Relaxed structures: F-43m ZnS(110) on P3221 SiO2(10-10)

5 cells of ZnS(110) on 4 of SiO2(10-10), with [001] along [0001]; the film is strained by +2.7% and +0.2% in the plane and −0.7% along its normal. The learned potential PET-MAD placed the film on the substrate, for up to three pairs of terminations. DFT then relaxed up to 6 Å on each side of the interface, with the rest of the substrate held and the rest of the film rigid, and the same atoms of each slab alone.

The interface (120 O, 50 S, 60 Si and 50 Zn atoms), relaxed in r2SCAN+rVV10:
280
Lattice="0 5.3827 0 -19.496 0 0 0 0 51.84" pbc="T T F"
O -18.512 3.945 6.531
O -13.638 3.945 6.531
O -8.764 3.945 6.531
O -3.89 3.945 6.531
O -16.743 0.761 6.77
O -11.87 0.761 6.77
O -6.995 0.761 6.77
O -2.122 0.761 6.77
Si -18.028 5.165 7.32
Si -13.154 5.165 7.32
Si -8.28 5.165 7.32
Si -3.406 5.165 7.32
Si -15.658 1.584 7.538
Si -10.784 1.584 7.538
Si -5.91 1.584 7.538
Si -1.036 1.584 7.538
O -19.09 1.032 7.627
O -14.216 1.032 7.627
O -9.342 1.032 7.627
O -4.468 1.032 7.627
O -15.938 2.802 8.482
O -11.064 2.802 8.482
O -6.19 2.802 8.482
O -1.316 2.802 8.482
O -17.526 4.863 8.885
O -12.652 4.863 8.885
O -7.778 4.863 8.885
O -2.904 4.863 8.885
Si -16.86 3.586 9.58
Si -11.986 3.586 9.58
Si -7.112 3.586 9.58
Si -2.238 3.586 9.58
O -17.87 2.469 10.155
O -12.996 2.469 10.155
O -8.122 2.469 10.155
O -3.248 2.469 10.155
O -15.924 4.16 10.766
O -11.05 4.16 10.766
O -6.176 4.16 10.766
O -1.302 4.16 10.766
O -14.964 1.18 11.289
O -10.09 1.18 11.289
O -5.216 1.18 11.289
O -0.342 1.18 11.289
Si -18.367 1.802 11.534
Si -13.493 1.802 11.534
Si -8.619 1.802 11.534
Si -3.745 1.802 11.534
Si -15.927 0 11.835
Si -11.053 0 11.835
Si -6.179 0 11.835
Si -1.305 0 11.835
O -17.404 0.604 12.061
O -12.53 0.604 12.061
O -7.656 0.604 12.061
O -2.782 0.604 12.061
O -18.389 2.984 12.629
O -13.515 2.984 12.629
O -8.641 2.984 12.629
O -3.767 2.984 12.629
O -15.384 4.779 13.227
O -10.51 4.779 13.227
O -5.636 4.779 13.227
O -0.762 4.779 13.227
Si -19.323 3.588 13.796
Si -14.449 3.588 13.796
Si -9.575 3.588 13.796
Si -4.701 3.588 13.796
O -15.384 2.398 14.364
O -10.51 2.398 14.364
O -5.636 2.398 14.364
O -0.762 2.398 14.364
O -18.389 4.193 14.962
O -13.515 4.193 14.962
O -8.641 4.193 14.962
O -3.767 4.193 14.962
O -17.404 1.19 15.53
O -12.53 1.19 15.53
O -7.656 1.19 15.53
O -2.782 1.19 15.53
Si -15.927 1.794 15.756
Si -11.053 1.794 15.756
Si -6.179 1.794 15.756
Si -1.305 1.794 15.756
Si -18.364 0 16.056
Si -13.49 0 16.056
Si -8.616 0 16.056
Si -3.742 0 16.056
O -14.967 0.604 16.282
O -10.093 0.604 16.282
O -5.219 0.604 16.282
O -0.345 0.604 16.282
O -15.952 2.984 16.85
O -11.078 2.984 16.85
O -6.204 2.984 16.85
O -1.33 2.984 16.85
O -17.821 4.779 17.448
O -12.947 4.779 17.448
O -8.073 4.779 17.448
O -3.199 4.779 17.448
Si -16.886 3.588 18.017
Si -12.012 3.588 18.017
Si -7.138 3.588 18.017
Si -2.264 3.588 18.017
O -17.821 2.398 18.585
O -12.947 2.398 18.585
O -8.073 2.398 18.585
O -3.199 2.398 18.585
O -15.952 4.193 19.183
O -11.078 4.193 19.183
O -6.204 4.193 19.183
O -1.33 4.193 19.183
O -14.967 1.19 19.751
O -10.093 1.19 19.751
O -5.219 1.19 19.751
O -0.345 1.19 19.751
Si -18.364 1.794 19.977
Si -13.49 1.794 19.977
Si -8.616 1.794 19.977
Si -3.742 1.794 19.977
Si -15.927 0 20.277
Si -11.053 0 20.277
Si -6.179 0 20.277
Si -1.305 0 20.277
O -17.404 0.604 20.503
O -12.53 0.604 20.503
O -7.656 0.604 20.503
O -2.782 0.604 20.503
O -18.389 2.984 21.071
O -13.515 2.984 21.071
O -8.641 2.984 21.071
O -3.767 2.984 21.071
O -10.506 4.743 21.665
O -15.413 4.789 21.67
O -5.618 4.794 21.674
O -0.753 4.806 21.674
Si -19.299 3.625 22.219
Si -4.639 3.638 22.236
Si -14.406 3.661 22.224
Si -9.467 3.675 22.32
O -5.511 2.413 22.817
O -0.725 2.438 22.796
O -15.304 2.545 22.965
O -13.367 4.4 23.188
O -10.293 2.624 23.275
O -18.311 4.235 23.333
O -3.618 4.261 23.323
O -8.452 4.479 23.295
O -17.287 1.167 24.045
O -2.701 1.269 24.017
O -12.236 1.094 24.232
O -7.456 1.405 24.174
Si -1.216 1.855 24.207
Si -15.846 1.845 24.307
Si -5.916 1.867 24.272
Si -18.32 0 24.462
Si -3.596 0.004 24.475
Si -13.381 5.37 24.468
Si -8.305 0.086 24.576
Si -10.824 1.812 24.586
O -5.08 0.564 24.73
O -0.284 0.628 24.676
O -14.819 0.676 24.718
O -9.766 0.659 25.015
O -5.597 3.087 25.291
O -1.122 3.055 25.295
O -15.975 2.958 25.49
O -13.193 4.377 25.714
O -7.563 4.683 25.775
O -11.153 2.766 25.891
O -17.959 4.665 25.862
O -3.025 4.758 25.855
Si -17.158 3.406 26.516
Si -2.154 3.511 26.465
Si -6.577 3.589 26.488
Si -12.576 3.185 26.597
O -13.457 1.939 26.983
O -18.028 2.189 26.988
O -2.993 2.299 26.999
O -7.268 2.346 27.149
Zn -3.183 0.723 28.021
S -5.368 4.727 28.038
Zn -18.399 0.68 28.068
Zn -14.326 0.691 28.122
S -1.175 4.657 28.095
S -16.431 4.615 28.222
Zn -7.253 0.849 28.309
S -8.961 4.68 28.303
S -12.609 4.462 28.432
Zn -10.76 0.377 28.809
Zn -1.239 3.24 30.025
Zn -5.135 3.345 29.994
S -18.737 1.909 30.075
S -14.82 1.852 30.116
S -3.203 1.944 30.077
Zn -16.77 3.205 30.122
Zn -8.888 3.383 30.162
S -10.894 2.029 30.288
S -7.024 2.025 30.287
Zn -12.922 3.148 30.328
Zn -18.769 0.571 32
Zn -3.146 0.601 31.988
S -16.803 4.607 31.996
S -5.059 4.63 31.987
S -1.2 4.611 31.962
Zn -14.869 0.538 32.05
Zn -10.896 0.55 32.093
Zn -6.986 0.564 32.058
S -12.89 4.659 32.069
S -8.962 4.671 32.099
S -18.734 1.947 33.915
S -14.835 1.947 33.915
S -10.935 1.947 33.915
S -7.036 1.947 33.915
S -3.137 1.947 33.915
Zn -16.784 3.264 33.915
Zn -12.885 3.264 33.915
Zn -8.985 3.264 33.915
Zn -5.086 3.264 33.915
Zn -1.187 3.264 33.915
Zn -18.733 0.572 35.801
Zn -14.834 0.572 35.801
Zn -10.935 0.572 35.801
Zn -7.036 0.572 35.801
Zn -3.137 0.572 35.801
S -16.784 4.638 35.801
S -12.885 4.638 35.801
S -8.986 4.638 35.801
S -5.087 4.638 35.801
S -1.187 4.638 35.801
S -18.734 1.947 37.686
S -14.835 1.947 37.686
S -10.935 1.947 37.686
S -7.036 1.947 37.686
S -3.137 1.947 37.686
Zn -16.784 3.264 37.686
Zn -12.885 3.264 37.686
Zn -8.985 3.264 37.686
Zn -5.086 3.264 37.686
Zn -1.187 3.264 37.686
Zn -18.733 0.572 39.571
Zn -14.834 0.572 39.571
Zn -10.935 0.572 39.571
Zn -7.036 0.572 39.571
Zn -3.137 0.572 39.571
S -16.784 4.638 39.571
S -12.885 4.638 39.571
S -8.986 4.638 39.571
S -5.087 4.638 39.571
S -1.187 4.638 39.571
Zn -16.782 3.255 41.431
Zn -12.883 3.255 41.431
Zn -8.984 3.255 41.431
Zn -5.085 3.255 41.431
Zn -1.185 3.255 41.431
S -18.732 1.931 41.473
S -14.833 1.931 41.473
S -10.933 1.931 41.473
S -7.034 1.931 41.473
S -3.135 1.931 41.473
S -16.783 4.636 43.33
S -12.883 4.636 43.33
S -8.984 4.636 43.33
S -5.085 4.636 43.33
S -1.186 4.636 43.33
Zn -18.732 0.57 43.412
Zn -14.832 0.57 43.412
Zn -10.933 0.57 43.412
Zn -7.034 0.57 43.412
Zn -3.135 0.57 43.412
Zn -16.786 2.879 44.784
Zn -12.887 2.879 44.784
Zn -8.988 2.879 44.784
Zn -5.088 2.879 44.784
Zn -1.189 2.879 44.784
S -18.734 1.864 45.324
S -14.835 1.864 45.324
S -10.936 1.864 45.324
S -7.036 1.864 45.324
S -3.137 1.864 45.324

The strained slab of F-43m ZnS(110) alone (50 S and 50 Zn atoms), relaxed in r2SCAN+rVV10:
100
Lattice="0 5.3827 0 -19.496 0 0 0 0 30.24" pbc="T T F"
S -16.864 4.996 6.54
S -12.964 4.998 6.539
S -9.066 4.999 6.539
S -5.167 4.996 6.538
S -1.268 4.998 6.538
Zn -18.815 3.985 7.08
Zn -14.915 3.986 7.079
Zn -11.016 3.985 7.079
Zn -7.119 3.986 7.078
Zn -3.217 3.984 7.078
Zn -16.862 0.911 8.453
Zn -12.963 0.911 8.453
Zn -9.064 0.912 8.452
Zn -5.164 0.91 8.452
Zn -1.265 0.91 8.451
S -18.812 2.227 8.538
S -14.913 2.227 8.537
S -11.014 2.228 8.537
S -7.114 2.227 8.537
S -3.216 2.227 8.537
Zn -18.812 3.61 10.433
Zn -14.913 3.611 10.433
Zn -11.014 3.611 10.433
Zn -7.115 3.611 10.433
Zn -3.215 3.61 10.433
S -16.862 4.934 10.393
S -12.963 4.934 10.394
S -9.064 4.935 10.392
S -5.165 4.934 10.394
S -1.266 4.934 10.393
Zn -16.863 0.907 12.294
Zn -12.964 0.907 12.294
Zn -9.065 0.907 12.294
Zn -5.166 0.907 12.294
Zn -1.267 0.907 12.294
S -18.813 2.224 12.294
S -14.914 2.224 12.294
S -11.015 2.224 12.294
S -7.116 2.224 12.294
S -3.216 2.224 12.294
Zn -18.813 3.598 14.179
Zn -14.914 3.598 14.179
Zn -11.015 3.598 14.179
Zn -7.115 3.598 14.179
Zn -3.216 3.598 14.179
S -16.864 4.915 14.179
S -12.964 4.915 14.179
S -9.065 4.915 14.179
S -5.166 4.915 14.179
S -1.267 4.915 14.179
Zn -16.863 0.907 16.064
Zn -12.964 0.907 16.064
Zn -9.065 0.907 16.064
Zn -5.166 0.907 16.064
Zn -1.267 0.907 16.064
S -18.813 2.224 16.064
S -14.914 2.224 16.064
S -11.015 2.224 16.064
S -7.116 2.224 16.064
S -3.216 2.224 16.064
Zn -18.813 3.598 17.95
Zn -14.914 3.598 17.95
Zn -11.015 3.598 17.95
Zn -7.115 3.598 17.95
Zn -3.216 3.598 17.95
S -16.864 4.915 17.949
S -12.964 4.915 17.949
S -9.065 4.915 17.949
S -5.166 4.915 17.949
S -1.267 4.915 17.949
Zn -16.862 0.915 19.809
Zn -12.963 0.915 19.809
Zn -9.063 0.915 19.809
Zn -5.164 0.915 19.809
Zn -1.265 0.915 19.809
S -18.811 2.24 19.852
S -14.912 2.24 19.852
S -11.013 2.24 19.852
S -7.114 2.24 19.852
S -3.215 2.24 19.852
S -16.862 4.917 21.708
S -12.963 4.917 21.708
S -9.064 4.917 21.708
S -5.165 4.917 21.708
S -1.265 4.917 21.708
Zn -18.811 3.601 21.79
Zn -14.912 3.601 21.79
Zn -11.013 3.601 21.79
Zn -7.114 3.601 21.79
Zn -3.214 3.601 21.79
Zn -16.866 1.292 23.163
Zn -12.966 1.292 23.163
Zn -9.067 1.292 23.163
Zn -5.168 1.292 23.163
Zn -1.269 1.292 23.163
S -18.814 2.306 23.702
S -14.914 2.306 23.702
S -11.015 2.306 23.702
S -7.116 2.306 23.702
S -3.217 2.306 23.702

The interface (120 O, 50 S, 60 Si and 50 Zn atoms), relaxed in r2SCAN+rVV10:
280
Lattice="0 5.3827 0 -19.496 0 0 0 0 53.76" pbc="T T F"
O -15.023 4.505 7.124
O -10.149 4.505 7.124
O -5.275 4.505 7.124
O -0.401 4.505 7.124
Si -14.653 3.753 8.376
Si -9.779 3.753 8.376
Si -4.905 3.753 8.376
Si -0.031 3.753 8.376
O -15.361 2.419 8.918
O -10.487 2.419 8.918
O -5.613 2.419 8.918
O -0.739 2.419 8.918
O -18.421 4.196 9.472
O -13.547 4.196 9.472
O -8.673 4.196 9.472
O -3.799 4.196 9.472
O -17.368 1.178 10.062
O -12.494 1.178 10.062
O -7.62 1.178 10.062
O -2.746 1.178 10.062
Si -15.901 1.794 10.307
Si -11.027 1.794 10.307
Si -6.153 1.794 10.307
Si -1.279 1.794 10.307
Si -18.336 5.38 10.583
Si -13.462 5.38 10.583
Si -8.588 5.38 10.583
Si -3.714 5.38 10.583
O -14.941 0.599 10.814
O -10.067 0.599 10.814
O -5.193 0.599 10.814
O -0.319 0.599 10.814
O -15.934 2.972 11.41
O -11.06 2.972 11.41
O -6.186 2.972 11.41
O -1.312 2.972 11.41
O -17.8 4.76 11.967
O -12.926 4.76 11.967
O -8.052 4.76 11.967
O -3.178 4.76 11.967
Si -16.877 3.579 12.57
Si -12.003 3.579 12.57
Si -7.129 3.579 12.57
Si -2.255 3.579 12.57
O -17.82 2.396 13.134
O -12.946 2.396 13.134
O -8.072 2.396 13.134
O -3.198 2.396 13.134
O -15.952 4.193 13.735
O -11.078 4.193 13.735
O -6.204 4.193 13.735
O -1.33 4.193 13.735
O -14.967 1.19 14.303
O -10.093 1.19 14.303
O -5.219 1.19 14.303
O -0.345 1.19 14.303
Si -18.364 1.794 14.529
Si -13.49 1.794 14.529
Si -8.616 1.794 14.529
Si -3.742 1.794 14.529
Si -15.927 0 14.829
Si -11.053 0 14.829
Si -6.179 0 14.829
Si -1.305 0 14.829
O -17.404 0.604 15.055
O -12.53 0.604 15.055
O -7.656 0.604 15.055
O -2.782 0.604 15.055
O -18.389 2.984 15.623
O -13.515 2.984 15.623
O -8.641 2.984 15.623
O -3.767 2.984 15.623
O -15.384 4.779 16.221
O -10.51 4.779 16.221
O -5.636 4.779 16.221
O -0.762 4.779 16.221
Si -19.323 3.588 16.79
Si -14.449 3.588 16.79
Si -9.575 3.588 16.79
Si -4.701 3.588 16.79
O -15.384 2.398 17.358
O -10.51 2.398 17.358
O -5.636 2.398 17.358
O -0.762 2.398 17.358
O -18.389 4.193 17.956
O -13.515 4.193 17.956
O -8.641 4.193 17.956
O -3.767 4.193 17.956
O -17.404 1.19 18.524
O -12.53 1.19 18.524
O -7.656 1.19 18.524
O -2.782 1.19 18.524
Si -15.927 1.794 18.75
Si -11.053 1.794 18.75
Si -6.179 1.794 18.75
Si -1.305 1.794 18.75
Si -18.364 0 19.05
Si -13.49 0 19.05
Si -8.616 0 19.05
Si -3.742 0 19.05
O -14.967 0.604 19.276
O -10.093 0.604 19.276
O -5.219 0.604 19.276
O -0.345 0.604 19.276
O -15.952 2.984 19.844
O -11.078 2.984 19.844
O -6.204 2.984 19.844
O -1.33 2.984 19.844
O -17.821 4.779 20.442
O -12.947 4.779 20.442
O -8.073 4.779 20.442
O -3.199 4.779 20.442
Si -16.886 3.588 21.011
Si -12.012 3.588 21.011
Si -7.138 3.588 21.011
Si -2.264 3.588 21.011
O -17.821 2.398 21.579
O -12.947 2.398 21.579
O -8.073 2.398 21.579
O -3.199 2.398 21.579
O -15.952 4.193 22.177
O -11.078 4.193 22.177
O -6.204 4.193 22.177
O -1.33 4.193 22.177
O -14.967 1.19 22.745
O -10.093 1.19 22.745
O -5.219 1.19 22.745
O -0.345 1.19 22.745
Si -18.364 1.794 22.971
Si -13.49 1.794 22.971
Si -8.616 1.794 22.971
Si -3.742 1.794 22.971
Si -11.064 0.01 23.258
Si -6.185 0.014 23.257
Si -15.916 5.381 23.275
Si -1.29 5.374 23.286
O -17.396 0.6 23.481
O -12.546 0.593 23.49
O -7.667 0.596 23.488
O -2.768 0.611 23.501
O -13.449 3.026 24.01
O -8.652 2.993 24.055
O -3.802 2.951 24.12
O -18.496 2.888 24.157
O -10.526 4.792 24.65
O -5.591 4.86 24.648
O -15.342 4.77 24.657
O -0.744 4.76 24.685
Si -14.418 3.547 25.181
Si -9.697 3.513 25.167
Si -4.849 3.546 25.205
Si -19.441 3.495 25.325
O -10.7 2.292 25.503
O -5.993 2.431 25.468
O -15.348 2.298 25.585
O -1.032 2.455 25.948
O -13.471 4.048 26.41
O -18.413 3.977 26.511
O -8.875 3.998 26.478
O -17.38 1.082 26.617
O -4.054 4.029 26.563
O -7.947 1.042 26.78
O -12.751 1.207 26.782
Si -6.556 1.885 26.892
Si -15.921 1.7 26.974
Si -11.26 1.831 26.953
O -5.473 0.778 27.332
O -2.844 0.904 27.276
Si -1.387 1.662 27.343
Si -18.26 5.353 27.347
Si -13.558 5.341 27.363
Si -8.945 5.327 27.378
O -15.097 0.372 27.454
O -10.428 0.53 27.464
O -0.242 0.535 27.477
Si -4.136 5.348 27.512
O -6.677 3.076 27.896
O -11.19 3.024 27.958
O -15.921 2.764 28.113
O -1.34 2.667 28.596
S -17.43 4.916 29.378
Zn -15.274 3.702 29.542
S -13.133 4.84 29.468
S -8.773 4.821 29.529
Zn -6.727 3.585 29.647
Zn -10.923 3.664 29.639
S -4.619 4.689 29.587
Zn -19.369 3.569 29.762
Zn -2.672 3.399 29.882
S -1.372 5.204 29.977
Zn -17.023 0.95 31.307
Zn -13.069 0.995 31.323
Zn -5.005 0.829 31.402
Zn -8.998 0.962 31.364
S -11.012 2.208 31.415
S -6.981 2.158 31.427
S -15.039 2.256 31.377
S -18.864 2.271 31.581
S -3.185 2.17 31.703
Zn -1.235 0.928 31.852
S -12.981 4.954 33.245
Zn -14.934 3.596 33.314
Zn -11.026 3.615 33.321
Zn -7.11 3.565 33.319
S -9.055 4.926 33.267
S -5.202 4.92 33.339
S -16.835 4.982 33.267
Zn -18.734 3.652 33.406
Zn -3.262 3.662 33.428
S -1.248 4.813 33.55
Zn -16.863 0.914 35.233
Zn -12.964 0.914 35.233
Zn -9.065 0.914 35.233
Zn -5.166 0.914 35.233
Zn -1.266 0.914 35.233
S -18.813 2.231 35.233
S -14.914 2.231 35.233
S -11.015 2.231 35.233
S -7.115 2.231 35.233
S -3.216 2.231 35.233
Zn -18.813 3.605 37.119
Zn -14.914 3.605 37.119
Zn -11.014 3.605 37.119
Zn -7.115 3.605 37.119
Zn -3.216 3.605 37.119
S -16.863 4.922 37.118
S -12.964 4.922 37.118
S -9.065 4.922 37.118
S -5.166 4.922 37.118
S -1.267 4.922 37.118
Zn -16.863 0.914 39.004
Zn -12.964 0.914 39.004
Zn -9.065 0.914 39.004
Zn -5.166 0.914 39.004
Zn -1.266 0.914 39.004
S -18.813 2.231 39.004
S -14.914 2.231 39.004
S -11.015 2.231 39.004
S -7.115 2.231 39.004
S -3.216 2.231 39.004
Zn -18.813 3.605 40.889
Zn -14.914 3.605 40.889
Zn -11.014 3.605 40.889
Zn -7.115 3.605 40.889
Zn -3.216 3.605 40.889
S -16.863 4.922 40.889
S -12.964 4.922 40.889
S -9.065 4.922 40.889
S -5.166 4.922 40.889
S -1.267 4.922 40.889
Zn -16.862 0.922 42.749
Zn -12.962 0.922 42.749
Zn -9.063 0.922 42.749
Zn -5.164 0.922 42.749
Zn -1.265 0.922 42.749
S -18.811 2.247 42.791
S -14.912 2.247 42.791
S -11.013 2.247 42.791
S -7.113 2.247 42.791
S -3.214 2.247 42.791
S -16.862 4.924 44.648
S -12.963 4.924 44.648
S -9.064 4.924 44.648
S -5.164 4.924 44.648
S -1.265 4.924 44.648
Zn -18.811 3.608 44.73
Zn -14.912 3.608 44.73
Zn -11.012 3.608 44.73
Zn -7.113 3.608 44.73
Zn -3.214 3.608 44.73
Zn -16.865 1.299 46.102
Zn -12.966 1.299 46.102
Zn -9.067 1.299 46.102
Zn -5.168 1.299 46.102
Zn -1.268 1.299 46.102
S -18.813 2.313 46.642
S -14.914 2.313 46.642
S -11.015 2.313 46.642
S -7.116 2.313 46.642
S -3.217 2.313 46.642
